Relaxed structures from a DFT study of C on S's site in free-standing monolayer 2H-WS2

They can include metastable forms and reference structures, such as a clean host or a free molecule. Learned potentials proposed many of the starting structures, and made any amorphous part.

A slab (CS71W36, charge -2), relaxed in HSE06:
108
Lattice="18.9535 0 0 -9.4768 16.4142 0 0 0 19" pbc="T T F"
S -0.001 1.824 7.825
S 3.159 1.829 8.022
S 6.32 1.821 8.047
S 12.634 1.82 8.048
S 15.792 1.827 8.021
S -1.584 4.559 8.021
S 1.584 4.558 8.022
S 4.748 4.565 8.044
S 14.207 4.564 8.044
S -3.157 7.298 8.048
S 0 7.295 8.043
S 3.158 7.299 8.047
S -6.314 12.766 8.047
S 6.314 12.766 8.047
S 9.477 12.756 8.044
S -7.901 15.499 8.022
S -4.738 15.502 8.043
S 4.738 15.502 8.043
S 7.901 15.498 8.022
S 9.477 1.821 8.06
S 7.9 4.557 8.059
S 11.054 4.557 8.059
S 6.318 7.298 8.059
S 9.477 7.295 8.063
S 12.637 7.298 8.059
S -4.736 10.032 8.06
S -1.578 10.032 8.059
S 1.579 10.032 8.059
S 4.736 10.032 8.059
S 7.894 10.029 8.059
S 11.059 10.029 8.059
S -3.157 12.767 8.059
S 0 12.766 8.061
S 3.157 12.767 8.059
S -1.579 15.501 8.059
S 1.579 15.501 8.059
W 0 0.109 9.547
W -1.487 2.681 9.545
W 1.483 2.68 9.548
W 3.149 0.006 9.582
W 6.311 0 9.609
W 9.477 -0.001 9.617
W 12.642 0 9.609
W 15.804 0.005 9.582
W 4.739 2.743 9.594
W 7.893 2.731 9.614
W 11.06 2.731 9.614
W 14.216 2.741 9.594
W 0 5.46 9.582
W 3.166 5.469 9.594
W 6.318 5.471 9.611
W 9.477 5.469 9.618
W 12.637 5.471 9.611
W 15.79 5.468 9.594
W -4.732 8.206 9.614
W -1.576 8.201 9.609
W 1.577 8.201 9.609
W 4.733 8.206 9.614
W 7.896 8.208 9.618
W 11.059 8.208 9.618
W -6.316 10.948 9.614
W -3.158 10.943 9.617
W 0 10.942 9.617
W 3.158 10.943 9.617
W 6.316 10.948 9.614
W 9.477 10.943 9.611
W -4.742 13.684 9.609
W -1.58 13.679 9.617
W 1.58 13.679 9.617
W 4.742 13.684 9.609
W 7.903 13.674 9.594
W 11.051 13.674 9.594
C -0.001 1.824 10.609
S 3.103 1.839 11.131
S 15.851 1.838 11.13
S -1.564 4.503 11.13
S 1.565 4.504 11.13
S -7.938 15.543 11.13
S 7.938 15.543 11.13
S 6.3 1.824 11.167
S 9.477 1.823 11.172
S 12.654 1.824 11.167
S 4.729 4.554 11.156
S 7.894 4.556 11.172
S 11.061 4.556 11.172
S 14.226 4.553 11.157
S -3.15 7.279 11.167
S 0 7.268 11.158
S 3.151 7.28 11.167
S 6.313 7.293 11.172
S 9.477 7.295 11.174
S 12.641 7.293 11.172
S -4.738 10.031 11.172
S -1.578 10.023 11.171
S 1.579 10.023 11.171
S 4.738 10.031 11.172
S 7.897 10.036 11.172
S 11.057 10.035 11.172
S -6.327 12.781 11.167
S -3.165 12.771 11.171
S 0 12.766 11.175
S 3.165 12.771 11.171
S 6.327 12.782 11.167
S 9.477 12.777 11.156
S -4.762 15.516 11.158
S -1.587 15.505 11.171
S 1.586 15.505 11.172
S 4.762 15.515 11.158

A slab (CS71W36), relaxed in HSE06:
108
Lattice="18.9535 0 0 -9.4768 16.4142 0 0 0 19" pbc="T T F"
S 0 1.824 7.853
S 3.193 1.812 7.972
S 6.332 1.822 8.015
S 9.477 1.825 8.026
S 12.622 1.822 8.015
S 15.761 1.812 7.972
S -1.586 4.594 7.971
S 1.586 4.594 7.972
S 4.743 4.562 8.012
S 7.9 4.561 8.028
S 11.054 4.561 8.028
S 14.211 4.562 8.012
S -3.164 7.308 8.015
S 0 7.321 8
S 3.164 7.308 8.015
S 6.32 7.296 8.028
S 9.477 7.295 8.032
S 12.633 7.296 8.028
S -4.739 10.03 8.026
S -1.58 10.039 8.02
S 1.581 10.039 8.02
S 4.739 10.03 8.026
S 7.898 10.028 8.028
S 11.056 10.028 8.028
S -6.309 12.755 8.015
S -3.153 12.762 8.02
S 0 12.767 8.023
S 3.153 12.762 8.02
S 6.309 12.755 8.015
S 9.477 12.762 8.012
S -7.87 15.479 7.972
S -4.715 15.489 8
S -1.572 15.499 8.02
S 1.572 15.499 8.02
S 4.716 15.489 8
S 7.871 15.479 7.972
W 0 0.014 9.487
W -1.567 2.728 9.487
W 1.567 2.728 9.487
W 0 5.483 9.538
W -6.308 16.408 9.538
W 6.308 16.408 9.538
W 9.477 -0.001 9.582
W 4.737 2.726 9.557
W 7.897 2.735 9.583
W 11.057 2.735 9.583
W 14.217 2.726 9.556
W -3.149 5.474 9.556
W 3.15 5.474 9.556
W 6.315 5.469 9.581
W 9.477 5.471 9.589
W 12.639 5.469 9.581
W -4.738 8.207 9.583
W -1.579 8.212 9.572
W 1.58 8.212 9.572
W 4.738 8.207 9.583
W 7.897 8.207 9.589
W 11.057 8.207 9.589
W -6.317 10.943 9.583
W -3.158 10.943 9.582
W 0 10.944 9.581
W 3.159 10.943 9.582
W 6.318 10.943 9.583
W 9.477 10.947 9.581
W -7.89 13.685 9.557
W -4.734 13.676 9.572
W -1.578 13.678 9.581
W 1.578 13.678 9.581
W 4.734 13.676 9.572
W 7.89 13.685 9.556
W -3.155 16.412 9.572
W 3.155 16.412 9.572
C 0 1.824 10.376
S 3.119 1.816 11.085
S 6.307 1.82 11.13
S 9.477 1.823 11.142
S 12.647 1.82 11.13
S 15.835 1.816 11.085
S -1.553 4.529 11.085
S 1.553 4.529 11.085
S 4.72 4.549 11.122
S 14.234 4.549 11.122
S 7.892 4.557 11.143
S 11.062 4.557 11.143
S -3.15 7.287 11.13
S 0 7.287 11.12
S 3.151 7.287 11.13
S 6.313 7.291 11.143
S 9.477 7.295 11.147
S 12.64 7.291 11.143
S -4.738 10.031 11.142
S -1.578 10.028 11.138
S 1.579 10.028 11.138
S 4.738 10.031 11.142
S 7.898 10.037 11.143
S 11.055 10.037 11.143
S -6.321 12.778 11.13
S -3.16 12.768 11.138
S 0 12.766 11.14
S 3.161 12.768 11.138
S 6.321 12.778 11.13
S 9.477 12.788 11.122
S -7.911 15.541 11.085
S -4.745 15.506 11.12
S -1.582 15.502 11.138
S 1.582 15.502 11.138
S 4.745 15.506 11.12
S 7.911 15.541 11.085

A slab (CS71W36, charge -1, net moment 1 μB), relaxed in HSE06:
108
Lattice="18.9535 0 0 -9.4768 16.4142 0 0 0 19" pbc="T T F"
S 0 1.824 7.844
S 3.177 1.818 7.983
S 6.325 1.822 8.025
S 9.477 1.824 8.038
S 12.63 1.822 8.025
S 15.777 1.818 7.983
S -1.583 4.577 7.983
S 1.584 4.577 7.983
S 4.743 4.562 8.021
S 7.899 4.559 8.038
S 11.055 4.559 8.038
S 14.211 4.562 8.021
S -3.161 7.301 8.025
S 0 7.31 8.012
S 3.161 7.301 8.025
S 6.319 7.297 8.038
S 9.477 7.295 8.043
S 12.635 7.297 8.038
S -4.738 10.031 8.038
S -1.58 10.035 8.033
S 1.58 10.035 8.033
S 4.739 10.031 8.037
S 7.897 10.029 8.038
S 11.057 10.029 8.038
S -6.313 12.762 8.025
S -3.155 12.764 8.033
S 0 12.766 8.036
S 3.156 12.764 8.033
S 6.314 12.762 8.025
S 9.477 12.761 8.021
S -7.883 15.49 7.983
S -4.725 15.495 8.012
S -1.575 15.5 8.033
S 1.576 15.5 8.033
S 4.726 15.495 8.012
S 7.884 15.49 7.983
W 3.158 0 9.548
W 15.796 0 9.548
W 0 0.055 9.5
W -1.531 2.708 9.501
W 1.532 2.708 9.501
W 0 5.47 9.548
W 6.316 -0.001 9.583
W 9.477 -0.001 9.594
W 12.638 -0.001 9.583
W 4.731 2.732 9.567
W 7.894 2.733 9.593
W 11.06 2.733 9.593
W 14.223 2.732 9.567
W -3.152 5.466 9.567
W 3.152 5.466 9.567
W 6.315 5.469 9.59
W 9.477 5.47 9.598
W 12.64 5.469 9.59
W -4.734 8.205 9.593
W -1.577 8.206 9.583
W 1.578 8.206 9.583
W 4.735 8.205 9.593
W 7.896 8.208 9.598
W 11.058 8.208 9.598
W -6.317 10.947 9.593
W -3.158 10.943 9.594
W 0 10.943 9.593
W 3.159 10.943 9.593
W 6.318 10.947 9.593
W 9.477 10.947 9.59
W -7.898 13.687 9.567
W -4.738 13.681 9.583
W -1.579 13.678 9.593
W 1.58 13.678 9.593
W 4.739 13.681 9.583
W 7.899 13.687 9.567
C 0 1.824 10.528
S 3.103 1.825 11.098
S 6.299 1.823 11.14
S 12.655 1.823 11.14
S 15.852 1.825 11.098
S -1.552 4.509 11.098
S 1.553 4.509 11.098
S 4.72 4.549 11.132
S 14.234 4.549 11.132
S -3.148 7.279 11.14
S 0 7.275 11.13
S 3.149 7.279 11.14
S -1.578 10.025 11.148
S 1.579 10.025 11.148
S -6.326 12.783 11.14
S -3.163 12.77 11.148
S 3.164 12.77 11.148
S 6.327 12.783 11.14
S 9.477 12.788 11.132
S -4.756 15.512 11.13
S -1.585 15.504 11.148
S 1.585 15.504 11.148
S 4.756 15.512 11.13
S -7.927 15.551 11.098
S 7.927 15.55 11.098
S 9.477 1.823 11.151
S 7.891 4.556 11.152
S 11.063 4.556 11.152
S 6.312 7.291 11.152
S 9.477 7.295 11.156
S 12.642 7.291 11.152
S -4.738 10.031 11.151
S 4.738 10.031 11.151
S 7.898 10.038 11.152
S 11.056 10.038 11.152
S 0 12.766 11.151

A slab (CS71W36), relaxed in rev-vdW-DF2:
108
Lattice="19.0394 0 0 -9.5197 16.4886 0 0 0 19" pbc="T T F"
S 0 1.832 7.83
S 3.203 1.82 7.966
S 6.36 1.83 8.005
S 9.52 1.833 8.015
S 12.68 1.83 8.005
S 15.837 1.82 7.966
S -1.591 4.611 7.966
S 1.591 4.611 7.966
S 4.763 4.582 8.002
S 7.935 4.581 8.017
S 11.105 4.581 8.017
S 14.277 4.582 8.002
S -3.178 7.341 8.005
S 3.178 7.341 8.005
S 6.348 7.329 8.017
S 9.52 7.328 8.021
S 12.691 7.329 8.017
S 0 7.354 7.99
S -4.761 10.076 8.015
S -1.588 10.084 8.009
S 1.588 10.084 8.009
S 4.761 10.076 8.015
S 7.933 10.074 8.017
S 11.106 10.074 8.017
S -6.338 12.814 8.005
S -3.167 12.82 8.009
S 0 12.824 8.012
S 3.167 12.82 8.009
S 6.338 12.814 8.005
S 9.52 12.821 8.002
S -7.908 15.553 7.966
S -4.738 15.56 7.99
S -1.579 15.57 8.009
S 1.58 15.57 8.009
S 4.738 15.56 7.99
S 7.908 15.553 7.966
W 0 0.025 9.5
W -1.565 2.736 9.5
W 1.565 2.735 9.5
W 0 5.509 9.547
W -6.335 16.482 9.547
W 6.335 16.482 9.547
W 9.52 -0.001 9.589
W 4.757 2.739 9.564
W 7.933 2.747 9.589
W 11.107 2.747 9.589
W 14.282 2.739 9.564
W -3.164 5.499 9.564
W 3.164 5.499 9.564
W 6.343 5.494 9.587
W 9.52 5.496 9.595
W 12.697 5.494 9.587
W -4.759 8.244 9.59
W -1.586 8.249 9.579
W 1.586 8.249 9.579
W 4.759 8.244 9.589
W 7.932 8.245 9.595
W 11.107 8.245 9.595
W -6.346 10.993 9.589
W -3.173 10.993 9.589
W 0 10.994 9.587
W 3.173 10.993 9.589
W 6.346 10.993 9.589
W 9.52 10.997 9.587
W -7.926 13.748 9.564
W -4.755 13.739 9.579
W -1.585 13.74 9.587
W 1.585 13.74 9.587
W 4.755 13.739 9.579
W 7.926 13.747 9.564
W -3.169 16.486 9.579
W 3.169 16.486 9.579
C 0 1.832 10.413
S 3.133 1.824 11.11
S 15.907 1.824 11.11
S -1.56 4.549 11.11
S 1.56 4.549 11.11
S 4.741 4.569 11.146
S 14.298 4.57 11.146
S 0 7.322 11.146
S 9.52 12.846 11.146
S -7.947 15.612 11.11
S -4.765 15.576 11.146
S 4.765 15.576 11.146
S 7.947 15.612 11.11
S 6.336 1.829 11.154
S 9.52 1.831 11.165
S 12.704 1.829 11.154
S 7.928 4.578 11.166
S 11.112 4.578 11.166
S -3.165 7.32 11.154
S 3.165 7.321 11.154
S 6.342 7.325 11.166
S 9.52 7.328 11.17
S 12.697 7.325 11.166
S -4.759 10.077 11.165
S -1.586 10.075 11.162
S 1.586 10.075 11.162
S 4.759 10.077 11.165
S 7.934 10.082 11.166
S 11.105 10.082 11.166
S -6.349 12.836 11.154
S -3.174 12.826 11.162
S 0 12.824 11.164
S 3.174 12.826 11.162
S 6.349 12.836 11.154
S -1.589 15.573 11.162
S 1.589 15.573 11.162

A slab (CS161W81), relaxed in r2SCAN+rVV10:
243
Lattice="28.5298 0 0 -14.2649 24.7075 0 0 0 19" pbc="T T F"
S 0 1.83 7.812
S 3.204 1.818 7.955
S 6.361 1.827 8.009
S 9.521 1.83 8.038
S 19.009 1.83 8.038
S 22.169 1.827 8.009
S 25.326 1.818 7.955
S -1.591 4.611 7.955
S 1.592 4.611 7.955
S 4.762 4.58 8.002
S 7.933 4.578 8.031
S 20.597 4.578 8.031
S 23.767 4.58 8.002
S -3.177 7.341 8.009
S 3.178 7.341 8.009
S 6.346 7.326 8.031
S 19.015 7.324 8.05
S 22.183 7.326 8.031
S 0 7.355 7.99
S -4.76 10.075 8.038
S -1.588 10.085 8.026
S 1.588 10.085 8.026
S 4.76 10.075 8.038
S -3.172 12.82 8.046
S 0 12.822 8.043
S 3.172 12.82 8.046
S 14.265 15.551 8.05
S -9.505 18.293 8.038
S -6.334 18.296 8.046
S 6.334 18.296 8.046
S 9.505 18.293 8.038
S 12.678 18.293 8.031
S 15.852 18.293 8.031
S -11.081 21.031 8.009
S -7.91 21.035 8.026
S -4.745 21.042 8.043
S 4.745 21.042 8.043
S 7.91 21.035 8.026
S 11.081 21.031 8.008
S 14.265 21.039 8.002
S -12.653 23.769 7.955
S -9.481 23.776 7.99
S -6.322 23.786 8.026
S -3.162 23.79 8.046
S 3.162 23.79 8.046
S 6.322 23.786 8.026
S 9.481 23.776 7.99
S 12.653 23.769 7.955
S 12.683 1.831 8.052
S 15.846 1.831 8.052
S 11.1 4.578 8.051
S 14.265 4.577 8.057
S 17.43 4.578 8.051
S 9.515 7.324 8.05
S 12.682 7.322 8.06
S 15.848 7.322 8.06
S 7.929 10.069 8.051
S 11.097 10.067 8.06
S 14.265 10.066 8.063
S 17.432 10.067 8.06
S 20.601 10.069 8.051
S -6.342 12.814 8.052
S 6.342 12.814 8.052
S 9.512 12.81 8.057
S 12.68 12.809 8.06
S 15.849 12.809 8.06
S 19.018 12.81 8.057
S -7.924 15.553 8.052
S -4.754 15.557 8.053
S -1.585 15.561 8.053
S 1.585 15.56 8.053
S 4.754 15.557 8.053
S 7.924 15.553 8.052
S 11.094 15.551 8.051
S 17.435 15.551 8.051
S -3.166 18.3 8.053
S 0 18.302 8.056
S 3.166 18.3 8.053
S -1.582 21.045 8.053
S 1.582 21.045 8.053
S 0 23.791 8.053
W 0 0.026 9.471
W -1.563 2.732 9.471
W 1.563 2.732 9.471
W 4.752 2.734 9.547
W 23.778 2.734 9.547
W -3.159 5.493 9.547
W 0 5.503 9.525
W 3.159 5.493 9.547
W -12.672 21.97 9.547
W 12.672 21.97 9.547
W -11.084 24.701 9.525
W 11.084 24.701 9.525
W 9.512 -0.001 9.6
W 12.68 0 9.614
W 15.849 0 9.614
W 19.018 -0.001 9.6
W 7.924 2.744 9.589
W 11.095 2.745 9.611
W 14.265 2.746 9.618
W 17.435 2.745 9.611
W 20.606 2.744 9.589
W 6.334 5.487 9.583
W 9.508 5.49 9.607
W 12.679 5.491 9.62
W 15.851 5.491 9.62
W 19.022 5.49 9.607
W 22.195 5.487 9.583
W -4.753 8.236 9.589
W -1.584 8.242 9.571
W 1.584 8.242 9.571
W 4.753 8.236 9.589
W 7.923 8.234 9.607
W 11.094 8.235 9.62
W 14.265 8.236 9.625
W 17.436 8.235 9.62
W 20.607 8.234 9.607
W -6.34 10.981 9.61
W -3.17 10.984 9.6
W 0 10.985 9.595
W 3.17 10.984 9.6
W 6.34 10.981 9.611
W 9.51 10.98 9.62
W 12.68 10.981 9.625
W 15.85 10.981 9.625
W 19.02 10.98 9.62
W -7.925 13.726 9.618
W -4.755 13.727 9.614
W -1.585 13.728 9.611
W 1.585 13.728 9.611
W 4.755 13.727 9.614
W 7.925 13.726 9.618
W 11.095 13.727 9.62
W 14.265 13.727 9.62
W 17.434 13.727 9.62
W -9.51 16.472 9.61
W -6.34 16.471 9.614
W -3.17 16.472 9.617
W 0 16.472 9.618
W 3.17 16.472 9.617
W 6.34 16.471 9.614
W 9.51 16.472 9.611
W 12.68 16.474 9.607
W 15.85 16.474 9.607
W -11.094 19.218 9.589
W -7.923 19.215 9.6
W -4.754 19.216 9.611
W -1.585 19.217 9.618
W 1.585 19.217 9.618
W 4.754 19.216 9.611
W 7.923 19.215 9.6
W 11.094 19.218 9.589
W 14.265 19.223 9.583
W -9.504 21.96 9.571
W -6.337 21.96 9.595
W -3.169 21.962 9.611
W 0 21.962 9.617
W 3.169 21.962 9.611
W 6.337 21.96 9.595
W 9.504 21.96 9.571
W -7.92 24.704 9.571
W 7.92 24.704 9.571
C 0 1.83 10.374
S 3.124 1.822 11.074
S 6.321 1.826 11.132
S 22.209 1.826 11.132
S 25.406 1.823 11.074
S -1.555 4.539 11.074
S 1.555 4.539 11.074
S 4.729 4.56 11.119
S 23.801 4.56 11.119
S -3.157 7.306 11.132
S 0 7.308 11.119
S 3.157 7.306 11.132
S -11.101 21.066 11.132
S 11.101 21.066 11.132
S 14.265 21.077 11.119
S -12.696 23.836 11.074
S -9.521 23.799 11.119
S 9.521 23.799 11.119
S 12.696 23.836 11.073
S 9.5 1.829 11.163
S 12.677 1.83 11.177
S 15.853 1.83 11.177
S 19.03 1.829 11.163
S 7.909 4.57 11.156
S 11.088 4.574 11.175
S 14.265 4.574 11.182
S 17.442 4.574 11.175
S 20.62 4.57 11.155
S 6.328 7.31 11.156
S 9.502 7.316 11.174
S 12.677 7.319 11.185
S 15.853 7.319 11.185
S 19.028 7.316 11.174
S 22.202 7.31 11.155
S -4.749 10.058 11.163
S -1.582 10.057 11.152
S 1.582 10.057 11.152
S 4.749 10.058 11.163
S 7.92 10.061 11.175
S 11.092 10.065 11.185
S 14.265 10.066 11.188
S 17.438 10.065 11.185
S 20.61 10.061 11.175
S -6.338 12.808 11.177
S -3.169 12.806 11.172
S 0 12.806 11.169
S 3.169 12.807 11.172
S 6.338 12.808 11.177
S 9.509 12.812 11.182
S 12.68 12.815 11.185
S 15.85 12.815 11.185
S 19.021 12.812 11.182
S -7.927 15.559 11.177
S -4.756 15.556 11.178
S -1.585 15.554 11.178
S 1.585 15.554 11.178
S 4.756 15.556 11.178
S 7.927 15.559 11.177
S 11.097 15.564 11.175
S 14.265 15.566 11.174
S 17.433 15.564 11.175
S -9.514 18.311 11.163
S -6.343 18.305 11.172
S -3.172 18.303 11.178
S 0 18.302 11.181
S 3.172 18.303 11.178
S 6.343 18.306 11.172
S 9.514 18.311 11.163
S 12.683 18.318 11.155
S 15.847 18.318 11.155
S -1.587 21.048 11.179
S 1.587 21.048 11.178
S -7.931 21.054 11.152
S -4.76 21.05 11.169
S 4.76 21.05 11.169
S 7.931 21.054 11.152
S -6.349 23.795 11.152
S -3.175 23.794 11.172
S 0 23.793 11.178
S 3.175 23.794 11.172
S 6.349 23.795 11.152

A slab (CS71W36, charge -1, net moment 1 μB), relaxed in rev-vdW-DF2:
108
Lattice="19.0394 0 0 -9.5197 16.4886 0 0 0 19" pbc="T T F"
S 0 1.832 7.823
S 3.189 1.827 7.975
S 6.353 1.83 8.012
S 9.52 1.832 8.025
S 12.687 1.83 8.013
S 15.85 1.827 7.975
S -1.59 4.597 7.975
S 1.59 4.597 7.975
S 4.763 4.582 8.009
S 7.935 4.58 8.025
S 11.105 4.58 8.026
S 14.276 4.582 8.01
S -3.174 7.335 8.013
S 0 7.343 8.001
S 3.174 7.335 8.013
S 6.347 7.33 8.025
S 9.52 7.328 8.03
S 12.693 7.33 8.026
S -4.759 10.076 8.025
S -1.587 10.081 8.02
S 1.587 10.081 8.02
S 4.759 10.077 8.025
S 7.932 10.076 8.026
S 11.107 10.075 8.026
S -6.341 12.82 8.013
S -3.169 12.822 8.02
S 0 12.824 8.023
S 3.169 12.822 8.02
S 6.341 12.82 8.013
S 9.52 12.821 8.01
S -7.92 15.561 7.975
S -4.747 15.565 8
S -1.582 15.57 8.02
S 1.582 15.57 8.02
S 4.747 15.565 8.001
S 7.92 15.561 7.975
W 0 0.061 9.512
W -1.534 2.718 9.512
W 1.534 2.717 9.512
W 3.174 -0.001 9.556
W 9.52 -0.001 9.598
W 15.865 0 9.556
W 4.754 2.744 9.573
W 7.93 2.745 9.597
W 11.11 2.745 9.598
W 14.286 2.744 9.573
W -3.166 5.493 9.573
W 0 5.497 9.556
W 3.166 5.493 9.573
W 6.343 5.494 9.595
W 9.52 5.494 9.603
W 12.697 5.494 9.595
W -4.756 8.243 9.598
W -1.584 8.244 9.588
W 1.585 8.244 9.588
W 4.756 8.243 9.597
W 7.932 8.245 9.602
W 11.108 8.245 9.603
W -6.346 10.997 9.598
W -3.172 10.993 9.598
W 0 10.993 9.597
W 3.172 10.993 9.598
W 6.346 10.997 9.597
W 9.52 10.997 9.595
W -7.932 13.748 9.573
W -4.759 13.743 9.588
W -1.586 13.74 9.597
W 1.586 13.74 9.597
W 4.759 13.743 9.588
W 7.932 13.748 9.573
W -3.175 16.487 9.588
W 3.175 16.487 9.588
C 0 1.832 10.536
S 3.119 1.833 11.122
S 15.92 1.833 11.122
S -1.56 4.533 11.122
S 1.561 4.533 11.122
S -7.961 15.619 11.122
S 7.961 15.619 11.122
S 6.329 1.83 11.163
S 9.52 1.831 11.173
S 12.71 1.83 11.163
S 4.742 4.569 11.154
S 7.927 4.577 11.173
S 11.112 4.577 11.173
S 14.298 4.57 11.155
S -3.163 7.314 11.163
S 0 7.311 11.154
S 3.163 7.314 11.163
S 6.341 7.325 11.173
S 9.52 7.328 11.177
S 12.699 7.325 11.174
S -4.759 10.077 11.173
S -1.585 10.071 11.17
S 1.585 10.071 11.17
S 4.759 10.077 11.173
S 7.933 10.083 11.173
S 11.106 10.083 11.173
S -6.354 12.841 11.163
S -3.177 12.828 11.17
S 0 12.824 11.173
S 3.177 12.828 11.17
S 6.353 12.841 11.163
S 9.52 12.846 11.154
S -4.775 15.581 11.153
S -1.592 15.574 11.17
S 1.591 15.574 11.17
S 4.775 15.581 11.154

A slab (CS161W81, charge -1, net moment 1 μB), relaxed in r2SCAN+rVV10:
243
Lattice="28.5298 0 0 -14.2649 24.7075 0 0 0 19" pbc="T T F"
S 0 1.83 7.809
S 3.19 1.825 7.959
S 6.351 1.828 8.013
S 9.516 1.829 8.044
S 19.014 1.829 8.044
S 22.178 1.828 8.013
S 25.34 1.825 7.959
S -1.59 4.595 7.959
S 1.59 4.595 7.959
S 4.762 4.58 8.005
S 7.931 4.576 8.036
S 20.599 4.576 8.037
S 23.767 4.58 8.005
S -3.174 7.332 8.013
S 0 7.342 7.996
S 3.173 7.332 8.013
S 6.344 7.326 8.036
S 22.186 7.326 8.037
S -4.757 10.072 8.044
S -1.587 10.079 8.032
S 1.587 10.079 8.032
S 4.757 10.072 8.044
S 0 12.82 8.05
S -9.506 18.297 8.044
S 9.506 18.297 8.044
S 12.678 18.296 8.036
S 15.852 18.296 8.036
S -11.087 21.039 8.013
S -7.915 21.039 8.032
S -4.748 21.043 8.05
S 4.748 21.043 8.05
S 7.915 21.039 8.032
S 11.087 21.039 8.013
S 14.265 21.039 8.005
S -12.665 23.778 7.959
S -9.492 23.782 7.996
S -6.328 23.787 8.032
S 6.328 23.788 8.032
S 9.492 23.782 7.996
S 12.665 23.778 7.959
S 12.682 1.829 8.058
S 15.848 1.829 8.058
S 11.098 4.576 8.056
S 14.265 4.576 8.062
S 17.432 4.576 8.056
S 9.513 7.322 8.055
S 12.681 7.321 8.065
S 15.849 7.321 8.065
S 19.017 7.322 8.055
S 7.927 10.069 8.056
S 11.096 10.067 8.065
S 14.265 10.066 8.068
S 17.434 10.067 8.065
S 20.603 10.069 8.056
S -6.34 12.814 8.058
S -3.171 12.817 8.052
S 3.171 12.817 8.052
S 6.34 12.814 8.058
S 9.51 12.811 8.062
S 12.68 12.81 8.065
S 15.85 12.81 8.065
S 19.02 12.811 8.062
S -7.923 15.555 8.058
S -4.753 15.557 8.059
S -1.584 15.56 8.059
S 1.584 15.56 8.059
S 4.753 15.557 8.059
S 7.923 15.555 8.058
S 11.094 15.554 8.056
S 14.265 15.553 8.055
S 17.436 15.554 8.056
S -6.335 18.298 8.052
S -3.167 18.301 8.059
S 0 18.302 8.062
S 3.167 18.301 8.059
S 6.335 18.298 8.052
S -1.582 21.045 8.059
S 1.582 21.045 8.059
S -3.164 23.79 8.053
S 0 23.791 8.059
S 3.164 23.79 8.052
W 3.169 0.001 9.53
W 25.361 0.001 9.53
W 0 0.059 9.478
W -1.534 2.716 9.478
W 1.534 2.716 9.478
W 0 5.489 9.53
W 6.337 -0.001 9.576
W 9.508 -0.001 9.606
W 12.679 -0.001 9.62
W 15.85 -0.001 9.62
W 19.021 -0.001 9.606
W 22.193 -0.001 9.576
W 4.745 2.74 9.552
W 7.918 2.742 9.594
W 11.092 2.744 9.616
W 14.265 2.744 9.622
W 17.437 2.744 9.615
W 20.612 2.742 9.594
W 23.785 2.74 9.552
W -3.161 5.484 9.552
W 3.161 5.484 9.552
W 6.333 5.487 9.587
W 9.506 5.488 9.612
W 12.679 5.489 9.624
W 15.851 5.489 9.624
W 19.024 5.488 9.612
W 22.197 5.487 9.587
W -4.749 8.232 9.594
W -1.582 8.234 9.577
W 1.582 8.234 9.577
W 4.749 8.232 9.594
W 7.921 8.234 9.612
W 11.093 8.235 9.624
W 14.265 8.235 9.629
W 17.437 8.235 9.624
W 20.609 8.234 9.612
W -6.337 10.98 9.615
W -3.168 10.98 9.606
W 0 10.981 9.601
W 3.168 10.98 9.606
W 6.337 10.98 9.615
W 9.508 10.981 9.624
W 12.679 10.982 9.629
W 15.851 10.982 9.629
W 19.022 10.981 9.624
W -7.924 13.727 9.622
W -4.754 13.727 9.62
W -1.585 13.727 9.617
W 1.585 13.727 9.617
W 4.754 13.727 9.62
W 7.924 13.727 9.622
W 11.094 13.728 9.624
W 14.265 13.729 9.624
W 17.436 13.728 9.624
W -9.51 16.475 9.615
W -6.339 16.473 9.62
W -3.169 16.472 9.623
W 0 16.472 9.624
W 3.169 16.472 9.623
W 6.339 16.473 9.62
W 9.51 16.475 9.615
W 12.68 16.477 9.612
W 15.85 16.477 9.612
W -11.095 19.224 9.594
W -7.925 19.219 9.606
W -4.755 19.217 9.617
W -1.585 19.217 9.624
W 1.585 19.217 9.624
W 4.755 19.217 9.617
W 7.925 19.219 9.606
W 11.095 19.224 9.594
W 14.265 19.225 9.587
W -12.681 21.973 9.552
W -9.51 21.966 9.576
W -6.34 21.962 9.601
W -3.17 21.962 9.617
W 0 21.962 9.623
W 3.17 21.962 9.617
W 6.34 21.962 9.601
W 9.51 21.966 9.576
W 12.681 21.973 9.552
C 0 1.83 10.504
S 3.107 1.831 11.083
S 6.311 1.828 11.138
S 22.219 1.828 11.138
S 25.423 1.831 11.083
S -1.555 4.52 11.083
S 1.555 4.52 11.083
S 4.728 4.56 11.125
S 23.802 4.56 11.125
S -3.154 7.297 11.138
S 0 7.293 11.124
S 3.154 7.297 11.138
S -11.108 21.073 11.138
S 11.108 21.073 11.138
S 14.265 21.078 11.125
S -12.712 23.846 11.083
S -9.534 23.806 11.124
S 9.534 23.806 11.124
S 12.712 23.846 11.083
S 9.495 1.829 11.167
S 12.675 1.829 11.182
S 15.854 1.829 11.182
S 19.035 1.829 11.167
S 7.907 4.569 11.16
S 11.086 4.572 11.18
S 14.265 4.573 11.186
S 17.444 4.572 11.18
S 20.623 4.569 11.16
S 6.325 7.309 11.16
S 9.5 7.315 11.178
S 12.676 7.318 11.188
S 15.853 7.318 11.188
S 19.03 7.315 11.178
S 22.205 7.309 11.16
S -4.746 10.054 11.167
S -1.581 10.05 11.157
S 1.581 10.05 11.157
S 4.747 10.054 11.167
S 7.918 10.06 11.179
S 11.091 10.064 11.188
S 14.265 10.066 11.191
S 17.439 10.064 11.188
S 20.612 10.06 11.18
S -6.337 12.808 11.182
S -3.167 12.804 11.177
S 0 12.803 11.174
S 3.168 12.804 11.177
S 6.337 12.808 11.182
S 9.508 12.812 11.186
S 12.679 12.816 11.188
S 15.851 12.816 11.188
S 19.022 12.812 11.186
S -7.926 15.561 11.182
S -4.756 15.556 11.183
S -1.585 15.554 11.184
S 1.585 15.554 11.184
S 4.756 15.556 11.183
S 7.926 15.561 11.182
S 11.096 15.566 11.179
S 14.265 15.568 11.178
S 17.433 15.566 11.179
S -9.516 18.315 11.167
S -6.345 18.308 11.177
S -3.173 18.303 11.184
S 0 18.302 11.187
S 3.173 18.303 11.184
S 6.345 18.308 11.177
S 9.516 18.315 11.167
S 12.683 18.321 11.16
S 15.847 18.321 11.16
S -1.588 21.049 11.184
S 1.588 21.049 11.184
S -7.937 21.058 11.157
S -4.762 21.051 11.174
S 4.762 21.051 11.174
S 7.937 21.058 11.157
S -6.355 23.797 11.157
S -3.177 23.794 11.177
S 0 23.793 11.184
S 3.177 23.794 11.177
S 6.356 23.797 11.157
